Relaxed structures from a DFT study of an adlayer of vtms on Al-terminated θ-CuAl2(001)

They can include metastable forms and reference structures, such as a clean host or a free molecule. Learned potentials proposed many of the starting structures, and made any amorphous part.

A slab (Al80C5Cu30H12Si), relaxed in rev-vdW-DF2 with the first 60 atoms held:
128
Lattice="13.5152 0 0 0 13.5152 0 0 0 27.5" pbc="T T F"
Al 2.275 0.068 6
Al 5.474 0.428 6
Al 13.447 2.275 6
Al 3.131 2.635 6
Al 7.681 2.771 6
Al 10.88 3.131 6
Al 5.338 4.978 6
Al 8.537 5.338 6
Al 13.087 5.474 6
Al 2.771 5.834 6
Al 10.744 7.681 6
Al 0.428 8.041 6
Al 4.978 8.177 6
Al 8.177 8.537 6
Al 2.635 10.384 6
Al 5.834 10.744 6
Al 10.384 10.88 6
Al 0.068 11.24 6
Al 8.041 13.087 6
Al 11.24 13.447 6
Cu 0 0 7.218
Cu 9.461 1.352 7.218
Cu 5.406 2.703 7.218
Cu 1.352 4.055 7.218
Cu 10.812 5.406 7.218
Cu 6.758 6.758 7.218
Cu 2.703 8.109 7.218
Cu 12.164 9.461 7.218
Cu 8.109 10.812 7.218
Cu 4.055 12.164 7.218
Al 3.987 0.924 8.435
Al 7.186 1.284 8.435
Al 11.736 1.419 8.435
Al 1.419 1.779 8.435
Al 9.393 3.627 8.435
Al 12.591 3.987 8.435
Al 3.627 4.122 8.435
Al 6.826 4.482 8.435
Al 1.284 6.33 8.435
Al 4.482 6.69 8.435
Al 9.033 6.826 8.435
Al 12.232 7.186 8.435
Al 6.69 9.033 8.435
Al 9.889 9.393 8.435
Al 0.924 9.529 8.435
Al 4.122 9.889 8.435
Al 12.096 11.736 8.435
Al 1.779 12.096 8.435
Al 6.33 12.232 8.435
Al 9.529 12.591 8.435
Cu 0 0 9.653
Cu 9.461 1.352 9.653
Cu 5.406 2.703 9.653
Cu 1.352 4.055 9.653
Cu 10.812 5.406 9.653
Cu 6.758 6.758 9.653
Cu 2.703 8.109 9.653
Cu 12.164 9.461 9.653
Cu 8.109 10.812 9.653
Cu 4.055 12.164 9.653
Al 2.262 0.03 10.818
Al 5.487 0.411 10.803
Al 13.411 2.286 10.791
Al 3.114 2.586 10.806
Al 7.685 2.788 10.818
Al 10.887 3.133 10.813
Al 5.327 4.978 10.812
Al 8.536 5.323 10.818
Al 13.102 5.519 10.814
Al 2.801 5.825 10.798
Al 10.732 7.696 10.806
Al 0.437 8.066 10.81
Al 4.992 8.187 10.8
Al 8.199 8.528 10.8
Al 5.826 10.721 10.803
Al 10.392 10.907 10.804
Al 8.02 13.097 10.8
Al 11.228 13.441 10.801
Al 2.59 10.391 10.891
Al 0.112 11.234 10.895
Cu 13.506 0.001 12.107
Cu 9.448 1.369 12.117
Cu 5.401 2.697 12.128
Cu 1.35 4.063 12.128
Cu 10.824 5.419 12.131
Cu 6.769 6.742 12.116
Cu 2.723 8.11 12.103
Cu 12.176 9.496 12.13
Cu 8.111 10.813 12.111
Cu 4.032 12.133 12.138
Al 1.445 1.787 13.05
Al 4.266 9.834 13.043
Al 11.958 11.798 13.048
Al 3.958 0.936 13.062
Al 7.16 1.216 13.077
Al 11.724 1.434 13.096
Al 9.357 3.65 13.093
Al 12.569 3.917 13.08
Al 3.646 4.187 13.08
Al 6.868 4.462 13.09
Al 1.259 6.347 13.068
Al 4.492 6.67 13.093
Al 9.056 6.89 13.077
Al 12.27 7.192 13.075
Al 6.731 9.007 13.112
Al 9.883 9.374 13.085
Al 6.335 12.247 13.084
Al 9.49 12.621 13.111
Al 0.848 9.255 13.274
Al 1.896 12.486 13.372
C 1.321 10.086 15.041
C 1.31 11.635 15.097
H 0.255 11.985 15.152
H 2.33 9.693 15.273
H 0.649 9.661 15.811
H 4.461 12.62 15.786
H 2.258 1.232 16.078
H 4.252 10.978 16.439
C 3.996 12.038 16.6
Si 2.131 12.306 16.662
H 0.681 0.831 16.798
C 1.764 0.631 16.857
H 4.467 12.352 17.545
H 2.117 0.997 17.835
H 1.665 10.323 18.13
C 1.439 11.399 18.164
H 0.344 11.51 18.225
H 1.868 11.802 19.094

A slab (Al80C5Cu30H12Si), relaxed in rev-vdW-DF2 with the first 60 atoms held:
128
Lattice="13.5152 0 0 0 13.5152 0 0 0 27.5" pbc="T T F"
Al 2.275 0.068 6
Al 5.474 0.428 6
Al 13.447 2.275 6
Al 3.131 2.635 6
Al 7.681 2.771 6
Al 10.88 3.131 6
Al 5.338 4.978 6
Al 8.537 5.338 6
Al 13.087 5.474 6
Al 2.771 5.834 6
Al 10.744 7.681 6
Al 0.428 8.041 6
Al 4.978 8.177 6
Al 8.177 8.537 6
Al 2.635 10.384 6
Al 5.834 10.744 6
Al 10.384 10.88 6
Al 0.068 11.24 6
Al 8.041 13.087 6
Al 11.24 13.447 6
Cu 0 0 7.218
Cu 9.461 1.352 7.218
Cu 5.406 2.703 7.218
Cu 1.352 4.055 7.218
Cu 10.812 5.406 7.218
Cu 6.758 6.758 7.218
Cu 2.703 8.109 7.218
Cu 12.164 9.461 7.218
Cu 8.109 10.812 7.218
Cu 4.055 12.164 7.218
Al 3.987 0.924 8.435
Al 7.186 1.284 8.435
Al 11.736 1.419 8.435
Al 1.419 1.779 8.435
Al 9.393 3.627 8.435
Al 12.591 3.987 8.435
Al 3.627 4.122 8.435
Al 6.826 4.482 8.435
Al 1.284 6.33 8.435
Al 4.482 6.69 8.435
Al 9.033 6.826 8.435
Al 12.232 7.186 8.435
Al 6.69 9.033 8.435
Al 9.889 9.393 8.435
Al 0.924 9.529 8.435
Al 4.122 9.889 8.435
Al 12.096 11.736 8.435
Al 1.779 12.096 8.435
Al 6.33 12.232 8.435
Al 9.529 12.591 8.435
Cu 0 0 9.653
Cu 9.461 1.352 9.653
Cu 5.406 2.703 9.653
Cu 1.352 4.055 9.653
Cu 10.812 5.406 9.653
Cu 6.758 6.758 9.653
Cu 2.703 8.109 9.653
Cu 12.164 9.461 9.653
Cu 8.109 10.812 9.653
Cu 4.055 12.164 9.653
Al 2.288 0.074 10.801
Al 5.496 0.418 10.8
Al 3.123 2.609 10.804
Al 7.689 2.794 10.803
Al 5.316 4.987 10.8
Al 8.523 5.328 10.8
Al 13.078 5.448 10.81
Al 2.783 5.819 10.806
Al 10.713 7.691 10.797
Al 0.413 7.996 10.814
Al 4.979 8.192 10.818
Al 8.188 8.537 10.812
Al 2.628 10.382 10.813
Al 5.831 10.728 10.818
Al 10.401 10.929 10.806
Al 0.105 11.228 10.79
Al 8.029 13.104 10.803
Al 11.254 13.485 10.818
Al 13.403 2.281 10.895
Al 10.925 3.124 10.891
Cu 9.485 1.383 12.139
Cu 5.405 2.702 12.111
Cu 1.338 4.019 12.132
Cu 10.792 5.406 12.103
Cu 6.746 6.773 12.116
Cu 2.691 8.096 12.131
Cu 12.166 9.453 12.128
Cu 8.115 10.819 12.128
Cu 4.068 12.146 12.116
Cu 0.011 13.512 12.106
Al 1.559 1.717 13.046
Al 9.249 3.682 13.044
Al 12.072 11.729 13.049
Al 4.026 0.894 13.111
Al 7.182 1.269 13.085
Al 3.631 4.141 13.085
Al 6.784 4.508 13.112
Al 1.246 6.324 13.075
Al 4.459 6.624 13.077
Al 9.022 6.846 13.093
Al 12.256 7.17 13.068
Al 6.647 9.053 13.09
Al 9.869 9.328 13.08
Al 0.947 9.598 13.08
Al 4.159 9.865 13.093
Al 1.792 12.082 13.096
Al 6.356 12.3 13.077
Al 9.56 12.58 13.062
Al 12.667 4.27 13.28
Al 11.625 1.034 13.368
C 12.192 3.431 15.042
H 13.283 1.547 15.13
C 12.222 1.883 15.09
H 11.176 3.811 15.27
H 9.108 0.801 15.805
H 12.854 3.862 15.817
H 11.387 12.261 16.071
H 9.273 2.448 16.455
C 9.562 1.397 16.615
Si 11.435 1.188 16.662
H 12.955 12.716 16.78
C 11.867 12.877 16.849
H 9.108 1.069 17.564
H 11.535 12.494 17.827
H 11.847 3.184 18.129
H 13.209 2.043 18.208
C 12.111 2.116 18.158
H 11.705 1.697 19.092

A slab (Al80C5Cu30H12Si), relaxed in rev-vdW-DF2 with the first 60 atoms held:
128
Lattice="13.5152 0 0 0 13.5152 0 0 0 27.5" pbc="T T F"
Al 2.275 0.068 6
Al 5.474 0.428 6
Al 13.447 2.275 6
Al 3.131 2.635 6
Al 7.681 2.771 6
Al 10.88 3.131 6
Al 5.338 4.978 6
Al 8.537 5.338 6
Al 13.087 5.474 6
Al 2.771 5.834 6
Al 10.744 7.681 6
Al 0.428 8.041 6
Al 4.978 8.177 6
Al 8.177 8.537 6
Al 2.635 10.384 6
Al 5.834 10.744 6
Al 10.384 10.88 6
Al 0.068 11.24 6
Al 8.041 13.087 6
Al 11.24 13.447 6
Cu 0 0 7.218
Cu 9.461 1.352 7.218
Cu 5.406 2.703 7.218
Cu 1.352 4.055 7.218
Cu 10.812 5.406 7.218
Cu 6.758 6.758 7.218
Cu 2.703 8.109 7.218
Cu 12.164 9.461 7.218
Cu 8.109 10.812 7.218
Cu 4.055 12.164 7.218
Al 3.987 0.924 8.435
Al 7.186 1.284 8.435
Al 11.736 1.419 8.435
Al 1.419 1.779 8.435
Al 9.393 3.627 8.435
Al 12.591 3.987 8.435
Al 3.627 4.122 8.435
Al 6.826 4.482 8.435
Al 1.284 6.33 8.435
Al 4.482 6.69 8.435
Al 9.033 6.826 8.435
Al 12.232 7.186 8.435
Al 6.69 9.033 8.435
Al 9.889 9.393 8.435
Al 0.924 9.529 8.435
Al 4.122 9.889 8.435
Al 12.096 11.736 8.435
Al 1.779 12.096 8.435
Al 6.33 12.232 8.435
Al 9.529 12.591 8.435
Cu 0 0 9.653
Cu 9.461 1.352 9.653
Cu 5.406 2.703 9.653
Cu 1.352 4.055 9.653
Cu 10.812 5.406 9.653
Cu 6.758 6.758 9.653
Cu 2.703 8.109 9.653
Cu 12.164 9.461 9.653
Cu 8.109 10.812 9.653
Cu 4.055 12.164 9.653
Al 2.262 0.029 10.818
Al 5.488 0.411 10.802
Al 13.411 2.286 10.791
Al 3.114 2.587 10.806
Al 7.685 2.788 10.818
Al 10.888 3.133 10.813
Al 5.327 4.978 10.812
Al 8.536 5.323 10.818
Al 13.102 5.519 10.814
Al 2.801 5.825 10.798
Al 10.732 7.696 10.806
Al 0.437 8.066 10.81
Al 4.992 8.187 10.8
Al 8.199 8.528 10.8
Al 5.826 10.721 10.803
Al 10.392 10.907 10.804
Al 8.02 13.097 10.8
Al 11.229 13.441 10.801
Al 2.59 10.391 10.891
Al 0.112 11.234 10.894
Cu 13.507 0.001 12.108
Cu 9.448 1.369 12.117
Cu 5.401 2.698 12.128
Cu 1.35 4.063 12.128
Cu 10.824 5.42 12.131
Cu 6.769 6.742 12.116
Cu 2.723 8.111 12.103
Cu 12.175 9.496 12.13
Cu 8.111 10.813 12.111
Cu 4.033 12.133 12.138
Al 4.266 9.834 13.043
Al 11.958 11.797 13.048
Al 3.959 0.937 13.061
Al 7.16 1.217 13.077
Al 11.725 1.434 13.096
Al 1.445 1.788 13.051
Al 9.357 3.65 13.093
Al 12.569 3.918 13.08
Al 3.647 4.187 13.08
Al 6.869 4.463 13.089
Al 1.259 6.348 13.068
Al 4.492 6.67 13.093
Al 9.056 6.89 13.077
Al 12.27 7.193 13.075
Al 6.731 9.007 13.112
Al 9.883 9.373 13.085
Al 6.335 12.248 13.083
Al 9.491 12.62 13.111
Al 0.85 9.262 13.271
Al 1.898 12.49 13.375
C 1.322 10.09 15.04
C 1.32 11.639 15.102
H 0.267 11.994 15.166
H 2.329 9.69 15.272
H 0.646 9.666 15.807
H 4.483 12.614 15.774
H 2.281 1.225 16.087
H 4.272 10.964 16.403
C 4.021 12.022 16.582
Si 2.157 12.297 16.663
H 0.717 0.824 16.836
C 1.8 0.622 16.873
H 4.5 12.319 17.529
H 2.173 0.983 17.845
H 1.701 10.306 18.122
C 1.478 11.382 18.166
H 0.385 11.495 18.238
H 1.918 11.777 19.094

A slab (Al80C5Cu30H12Si), relaxed in rev-vdW-DF2 with the first 60 atoms held:
128
Lattice="13.5152 0 0 0 13.5152 0 0 0 27.5" pbc="T T F"
Al 2.275 0.068 6
Al 5.474 0.428 6
Al 13.447 2.275 6
Al 3.131 2.635 6
Al 7.681 2.771 6
Al 10.88 3.131 6
Al 5.338 4.978 6
Al 8.537 5.338 6
Al 13.087 5.474 6
Al 2.771 5.834 6
Al 10.744 7.681 6
Al 0.428 8.041 6
Al 4.978 8.177 6
Al 8.177 8.537 6
Al 2.635 10.384 6
Al 5.834 10.744 6
Al 10.384 10.88 6
Al 0.068 11.24 6
Al 8.041 13.087 6
Al 11.24 13.447 6
Cu 0 0 7.218
Cu 9.461 1.352 7.218
Cu 5.406 2.703 7.218
Cu 1.352 4.055 7.218
Cu 10.812 5.406 7.218
Cu 6.758 6.758 7.218
Cu 2.703 8.109 7.218
Cu 12.164 9.461 7.218
Cu 8.109 10.812 7.218
Cu 4.055 12.164 7.218
Al 3.987 0.924 8.435
Al 7.186 1.284 8.435
Al 11.736 1.419 8.435
Al 1.419 1.779 8.435
Al 9.393 3.627 8.435
Al 12.591 3.987 8.435
Al 3.627 4.122 8.435
Al 6.826 4.482 8.435
Al 1.284 6.33 8.435
Al 4.482 6.69 8.435
Al 9.033 6.826 8.435
Al 12.232 7.186 8.435
Al 6.69 9.033 8.435
Al 9.889 9.393 8.435
Al 0.924 9.529 8.435
Al 4.122 9.889 8.435
Al 12.096 11.736 8.435
Al 1.779 12.096 8.435
Al 6.33 12.232 8.435
Al 9.529 12.591 8.435
Cu 0 0 9.653
Cu 9.461 1.352 9.653
Cu 5.406 2.703 9.653
Cu 1.352 4.055 9.653
Cu 10.812 5.406 9.653
Cu 6.758 6.758 9.653
Cu 2.703 8.109 9.653
Cu 12.164 9.461 9.653
Cu 8.109 10.812 9.653
Cu 4.055 12.164 9.653
Al 2.263 0.029 10.818
Al 5.5 0.412 10.791
Al 13.42 2.279 10.802
Al 3.114 2.586 10.805
Al 7.686 2.787 10.818
Al 10.894 3.13 10.812
Al 5.324 4.98 10.813
Al 8.535 5.324 10.819
Al 13.101 5.518 10.813
Al 2.798 5.83 10.804
Al 10.724 7.695 10.798
Al 0.435 8.066 10.809
Al 4.988 8.188 10.807
Al 8.195 8.53 10.8
Al 5.83 10.72 10.798
Al 10.388 10.908 10.797
Al 8.027 13.094 10.802
Al 11.233 13.439 10.807
Al 2.594 10.397 10.895
Al 0.112 11.227 10.892
Cu 9.449 1.366 12.118
Cu 5.405 2.697 12.126
Cu 1.351 4.062 12.13
Cu 10.821 5.419 12.129
Cu 6.768 6.744 12.118
Cu 2.715 8.127 12.129
Cu 12.158 9.485 12.104
Cu 8.109 10.813 12.11
Cu 4.052 12.147 12.108
Cu -0.001 13.495 12.137
Al 4.267 9.848 13.047
Al 11.952 11.785 13.043
Al 3.972 0.931 13.053
Al 7.16 1.209 13.075
Al 11.727 1.447 13.089
Al 1.459 1.785 13.058
Al 9.358 3.648 13.091
Al 12.572 3.925 13.082
Al 3.646 4.177 13.082
Al 6.87 4.463 13.089
Al 1.247 6.348 13.07
Al 4.489 6.657 13.09
Al 9.058 6.898 13.075
Al 12.259 7.196 13.07
Al 6.729 9.01 13.111
Al 9.887 9.384 13.088
Al 6.328 12.238 13.091
Al 9.489 12.617 13.115
Al 0.831 9.264 13.272
Al 1.909 12.482 13.374
C 0.949 10.207 15.041
C 1.877 11.448 15.098
H 2.934 11.103 15.152
H 13.42 10.488 15.279
H 13.459 0.611 15.796
H 1.243 9.463 15.806
H 2.987 0.982 16.088
H 12.64 12.68 16.428
C 13.478 13.374 16.602
Si 1.617 12.471 16.666
H 3.998 13.23 16.822
C 3.013 0.207 16.871
H 13.282 0.382 17.551
H 2.943 0.715 17.846
H 0.791 10.601 18.125
H 2.561 10.75 18.22
C 1.622 11.322 18.162
H 1.522 11.898 19.096

A slab (Al80C5Cu30H12Si), relaxed in rev-vdW-DF2 with the first 60 atoms held:
128
Lattice="13.5152 0 0 0 13.5152 0 0 0 27.5" pbc="T T F"
Al 2.275 0.068 6
Al 5.474 0.428 6
Al 13.447 2.275 6
Al 3.131 2.635 6
Al 7.681 2.771 6
Al 10.88 3.131 6
Al 5.338 4.978 6
Al 8.537 5.338 6
Al 13.087 5.474 6
Al 2.771 5.834 6
Al 10.744 7.681 6
Al 0.428 8.041 6
Al 4.978 8.177 6
Al 8.177 8.537 6
Al 2.635 10.384 6
Al 5.834 10.744 6
Al 10.384 10.88 6
Al 0.068 11.24 6
Al 8.041 13.087 6
Al 11.24 13.447 6
Cu 0 0 7.218
Cu 9.461 1.352 7.218
Cu 5.406 2.703 7.218
Cu 1.352 4.055 7.218
Cu 10.812 5.406 7.218
Cu 6.758 6.758 7.218
Cu 2.703 8.109 7.218
Cu 12.164 9.461 7.218
Cu 8.109 10.812 7.218
Cu 4.055 12.164 7.218
Al 3.987 0.924 8.435
Al 7.186 1.284 8.435
Al 11.736 1.419 8.435
Al 1.419 1.779 8.435
Al 9.393 3.627 8.435
Al 12.591 3.987 8.435
Al 3.627 4.122 8.435
Al 6.826 4.482 8.435
Al 1.284 6.33 8.435
Al 4.482 6.69 8.435
Al 9.033 6.826 8.435
Al 12.232 7.186 8.435
Al 6.69 9.033 8.435
Al 9.889 9.393 8.435
Al 0.924 9.529 8.435
Al 4.122 9.889 8.435
Al 12.096 11.736 8.435
Al 1.779 12.096 8.435
Al 6.33 12.232 8.435
Al 9.529 12.591 8.435
Cu 0 0 9.653
Cu 9.461 1.352 9.653
Cu 5.406 2.703 9.653
Cu 1.352 4.055 9.653
Cu 10.812 5.406 9.653
Cu 6.758 6.758 9.653
Cu 2.703 8.109 9.653
Cu 12.164 9.461 9.653
Cu 8.109 10.812 9.653
Cu 4.055 12.164 9.653
Al 2.284 0.11 10.795
Al 5.489 0.425 10.804
Al 13.434 2.288 10.808
Al 7.675 2.78 10.825
Al 10.891 3.123 10.816
Al 5.319 5.004 10.795
Al 8.522 5.309 10.791
Al 13.109 5.494 10.808
Al 2.801 5.843 10.786
Al 10.703 7.694 10.799
Al 0.438 8.025 10.815
Al 2.631 10.38 10.816
Al 5.83 10.673 10.752
Al 10.385 10.886 10.815
Al 0.093 11.23 10.806
Al 8.017 13.081 10.815
Al 11.227 13.423 10.809
Al 3.14 2.66 10.857
Al 4.997 8.136 10.909
Al 8.139 8.54 10.866
Cu 13.508 0.004 12.117
Cu 9.439 1.349 12.134
Cu 5.392 2.722 12.138
Cu 1.379 4.064 12.13
Cu 10.826 5.395 12.119
Cu 6.755 6.761 12.102
Cu 2.753 8.107 12.146
Cu 12.174 9.448 12.13
Cu 8.096 10.777 12.143
Cu 4.041 12.176 12.1
Al 3.71 4.411 13.027
Al 4.32 9.893 12.967
Al 3.953 0.927 13.09
Al 7.131 1.192 13.075
Al 11.739 1.471 13.071
Al 1.467 1.763 13.076
Al 9.307 3.654 13.069
Al 12.606 3.948 13.078
Al 6.821 4.511 13.103
Al 1.326 6.341 13.115
Al 9.046 6.821 13.06
Al 12.325 7.149 13.06
Al 9.889 9.311 13.068
Al 0.957 9.567 13.084
Al 12.053 11.743 13.076
Al 1.762 12.063 13.072
Al 6.311 12.197 13.073
Al 9.565 12.571 13.076
Al 4.63 6.911 13.527
Al 6.887 8.963 13.454
C 5.206 7.605 15.359
C 6.585 8.303 15.357
H 7.378 7.537 15.476
H 4.404 8.288 15.696
H 8.746 10.833 15.742
H 5.809 11.617 15.751
H 5.195 6.743 16.051
H 4.568 10.621 16.545
C 5.609 10.972 16.625
H 9.345 9.444 16.683
Si 6.84 9.545 16.743
C 8.59 10.248 16.664
H 8.792 10.915 17.518
H 5.676 11.612 17.52
C 6.594 8.695 18.409
H 7.305 7.865 18.537
H 5.578 8.281 18.496
H 6.743 9.398 19.243

A slab (Al80C10Cu30H24Si2), relaxed in rev-vdW-DF2 with the first 60 atoms held:
146
Lattice="13.5152 0 0 0 13.5152 0 0 0 27.5" pbc="T T F"
Al 2.275 0.068 6
Al 5.474 0.428 6
Al 13.447 2.275 6
Al 3.131 2.635 6
Al 7.681 2.771 6
Al 10.88 3.131 6
Al 5.338 4.978 6
Al 8.537 5.338 6
Al 13.087 5.474 6
Al 2.771 5.834 6
Al 10.744 7.681 6
Al 0.428 8.041 6
Al 4.978 8.177 6
Al 8.177 8.537 6
Al 2.635 10.384 6
Al 5.834 10.744 6
Al 10.384 10.88 6
Al 0.068 11.24 6
Al 8.041 13.087 6
Al 11.24 13.447 6
Cu 0 0 7.218
Cu 9.461 1.352 7.218
Cu 5.406 2.703 7.218
Cu 1.352 4.055 7.218
Cu 10.812 5.406 7.218
Cu 6.758 6.758 7.218
Cu 2.703 8.109 7.218
Cu 12.164 9.461 7.218
Cu 8.109 10.812 7.218
Cu 4.055 12.164 7.218
Al 3.987 0.924 8.435
Al 7.186 1.284 8.435
Al 11.736 1.419 8.435
Al 1.419 1.779 8.435
Al 9.393 3.627 8.435
Al 12.591 3.987 8.435
Al 3.627 4.122 8.435
Al 6.826 4.482 8.435
Al 1.284 6.33 8.435
Al 4.482 6.69 8.435
Al 9.033 6.826 8.435
Al 12.232 7.186 8.435
Al 6.69 9.033 8.435
Al 9.889 9.393 8.435
Al 0.924 9.529 8.435
Al 4.122 9.889 8.435
Al 12.096 11.736 8.435
Al 1.779 12.096 8.435
Al 6.33 12.232 8.435
Al 9.529 12.591 8.435
Cu 0 0 9.653
Cu 9.461 1.352 9.653
Cu 5.406 2.703 9.653
Cu 1.352 4.055 9.653
Cu 10.812 5.406 9.653
Cu 6.758 6.758 9.653
Cu 2.703 8.109 9.653
Cu 12.164 9.461 9.653
Cu 8.109 10.812 9.653
Cu 4.055 12.164 9.653
Al 2.262 0.013 10.822
Al 5.49 0.408 10.79
Al 3.115 2.575 10.794
Al 7.686 2.792 10.811
Al 5.323 4.981 10.802
Al 8.527 5.33 10.804
Al 13.088 5.482 10.81
Al 2.796 5.818 10.798
Al 10.719 7.697 10.798
Al 0.427 8.033 10.81
Al 4.988 8.185 10.804
Al 8.192 8.534 10.802
Al 5.829 10.723 10.811
Al 10.4 10.94 10.794
Al 8.025 13.107 10.79
Al 11.253 13.502 10.822
Al 13.393 2.289 10.863
Al 10.916 3.135 10.892
Al 2.599 10.38 10.892
Al 0.123 11.226 10.863
Cu 0 0 12.114
Cu 9.473 1.396 12.134
Cu 5.401 2.698 12.114
Cu 1.348 4.039 12.126
Cu 10.802 5.42 12.109
Cu 6.758 6.758 12.107
Cu 2.713 8.095 12.109
Cu 12.167 9.476 12.126
Cu 8.114 10.817 12.114
Cu 4.042 12.119 12.134
Al 1.537 1.764 13.021
Al 9.246 3.697 13.044
Al 4.269 9.818 13.044
Al 11.978 11.751 13.021
Al 4.038 0.905 13.086
Al 7.166 1.242 13.075
Al 3.643 4.162 13.085
Al 6.777 4.504 13.124
Al 1.255 6.336 13.065
Al 4.481 6.647 13.088
Al 9.035 6.868 13.088
Al 12.261 7.179 13.065
Al 6.738 9.011 13.124
Al 9.873 9.353 13.085
Al 6.349 12.273 13.075
Al 9.477 12.61 13.086
Al 12.648 4.174 13.222
Al 0.867 9.34 13.223
Al 11.576 0.981 13.407
Al 1.939 12.533 13.407
C 12.198 3.39 15.02
C 1.317 10.125 15.021
C 12.12 1.843 15.136
C 1.394 11.672 15.136
H 13.15 1.441 15.252
H 11.221 3.849 15.271
H 2.294 9.666 15.272
H 0.364 12.074 15.251
H 8.86 1.117 15.725
H 4.654 12.399 15.725
H 12.919 3.8 15.752
H 0.596 9.715 15.754
H 2.599 1.143 16.142
H 10.921 12.373 16.141
H 9.171 2.777 16.284
H 4.343 10.739 16.288
C 9.34 1.713 16.519
C 4.174 11.803 16.52
Si 11.173 1.301 16.68
Si 2.34 12.215 16.679
C 2.158 0.556 16.963
C 11.355 12.961 16.966
H 1.099 0.848 17.051
H 12.413 12.67 17.062
H 8.813 1.497 17.462
H 4.7 12.022 17.463
H 2.662 0.854 17.897
H 10.843 12.663 17.895
H 11.719 3.298 18.097
H 1.8 10.218 18.098
C 11.852 2.21 18.187
C 1.662 11.306 18.187
H 12.927 2.016 18.327
H 0.586 11.495 18.325
H 11.333 1.884 19.102
H 2.179 11.635 19.102

A slab (Al80C10Cu30H24Si2), relaxed in rev-vdW-DF2 with the first 60 atoms held:
146
Lattice="13.5152 0 0 0 13.5152 0 0 0 27.5" pbc="T T F"
Al 2.275 0.068 6
Al 5.474 0.428 6
Al 13.447 2.275 6
Al 3.131 2.635 6
Al 7.681 2.771 6
Al 10.88 3.131 6
Al 5.338 4.978 6
Al 8.537 5.338 6
Al 13.087 5.474 6
Al 2.771 5.834 6
Al 10.744 7.681 6
Al 0.428 8.041 6
Al 4.978 8.177 6
Al 8.177 8.537 6
Al 2.635 10.384 6
Al 5.834 10.744 6
Al 10.384 10.88 6
Al 0.068 11.24 6
Al 8.041 13.087 6
Al 11.24 13.447 6
Cu 0 0 7.218
Cu 9.461 1.352 7.218
Cu 5.406 2.703 7.218
Cu 1.352 4.055 7.218
Cu 10.812 5.406 7.218
Cu 6.758 6.758 7.218
Cu 2.703 8.109 7.218
Cu 12.164 9.461 7.218
Cu 8.109 10.812 7.218
Cu 4.055 12.164 7.218
Al 3.987 0.924 8.435
Al 7.186 1.284 8.435
Al 11.736 1.419 8.435
Al 1.419 1.779 8.435
Al 9.393 3.627 8.435
Al 12.591 3.987 8.435
Al 3.627 4.122 8.435
Al 6.826 4.482 8.435
Al 1.284 6.33 8.435
Al 4.482 6.69 8.435
Al 9.033 6.826 8.435
Al 12.232 7.186 8.435
Al 6.69 9.033 8.435
Al 9.889 9.393 8.435
Al 0.924 9.529 8.435
Al 4.122 9.889 8.435
Al 12.096 11.736 8.435
Al 1.779 12.096 8.435
Al 6.33 12.232 8.435
Al 9.529 12.591 8.435
Cu 0 0 9.653
Cu 9.461 1.352 9.653
Cu 5.406 2.703 9.653
Cu 1.352 4.055 9.653
Cu 10.812 5.406 9.653
Cu 6.758 6.758 9.653
Cu 2.703 8.109 9.653
Cu 12.164 9.461 9.653
Cu 8.109 10.812 9.653
Cu 4.055 12.164 9.653
Al 2.262 0.013 10.823
Al 5.49 0.408 10.79
Al 3.115 2.575 10.795
Al 7.686 2.792 10.811
Al 5.323 4.981 10.802
Al 8.527 5.33 10.804
Al 13.088 5.482 10.809
Al 2.796 5.818 10.797
Al 10.719 7.698 10.797
Al 0.427 8.033 10.809
Al 4.989 8.185 10.804
Al 8.192 8.535 10.802
Al 5.829 10.723 10.811
Al 10.4 10.94 10.795
Al 8.025 13.107 10.79
Al 11.253 13.502 10.823
Al 13.392 2.289 10.863
Al 10.916 3.135 10.892
Al 2.6 10.38 10.892
Al 0.123 11.226 10.863
Cu 0 0 12.115
Cu 9.473 1.396 12.134
Cu 5.401 2.699 12.114
Cu 1.347 4.039 12.126
Cu 10.801 5.421 12.108
Cu 6.758 6.758 12.107
Cu 2.714 8.094 12.108
Cu 12.168 9.477 12.126
Cu 8.114 10.817 12.114
Cu 4.042 12.119 12.134
Al 1.536 1.764 13.022
Al 9.246 3.697 13.043
Al 4.27 9.818 13.043
Al 11.979 11.751 13.022
Al 4.038 0.906 13.086
Al 7.166 1.242 13.075
Al 3.642 4.162 13.085
Al 6.777 4.504 13.124
Al 1.254 6.336 13.065
Al 4.481 6.647 13.088
Al 9.034 6.868 13.088
Al 12.261 7.179 13.065
Al 6.739 9.011 13.124
Al 9.873 9.353 13.085
Al 6.349 12.273 13.075
Al 9.477 12.609 13.086
Al 12.646 4.174 13.22
Al 0.869 9.34 13.221
Al 11.576 0.98 13.409
Al 1.939 12.535 13.409
C 12.186 3.392 15.017
C 1.33 10.122 15.017
C 12.116 1.846 15.137
C 1.399 11.669 15.137
H 13.148 1.45 15.256
H 11.204 3.847 15.258
H 2.311 9.668 15.258
H 0.368 12.065 15.256
H 8.865 1.047 15.715
H 4.651 12.467 15.714
H 12.898 3.809 15.754
H 0.618 9.705 15.755
H 2.528 1.152 16.161
H 10.988 12.362 16.161
H 9.134 2.721 16.253
H 4.382 10.792 16.251
C 9.327 1.665 16.503
C 4.189 11.848 16.502
Si 11.169 1.3 16.679
Si 2.347 12.213 16.678
C 2.12 0.545 16.986
C 11.396 12.968 16.986
H 1.057 0.807 17.099
H 12.46 12.707 17.098
H 8.801 1.449 17.447
H 4.716 12.064 17.446
H 2.637 0.849 17.911
H 10.88 12.665 17.911
H 11.645 3.328 18.077
H 1.872 10.186 18.077
C 11.812 2.245 18.18
C 1.704 11.269 18.18
H 12.892 2.087 18.327
H 0.624 11.427 18.327
H 11.298 1.913 19.096
H 2.218 11.601 19.096
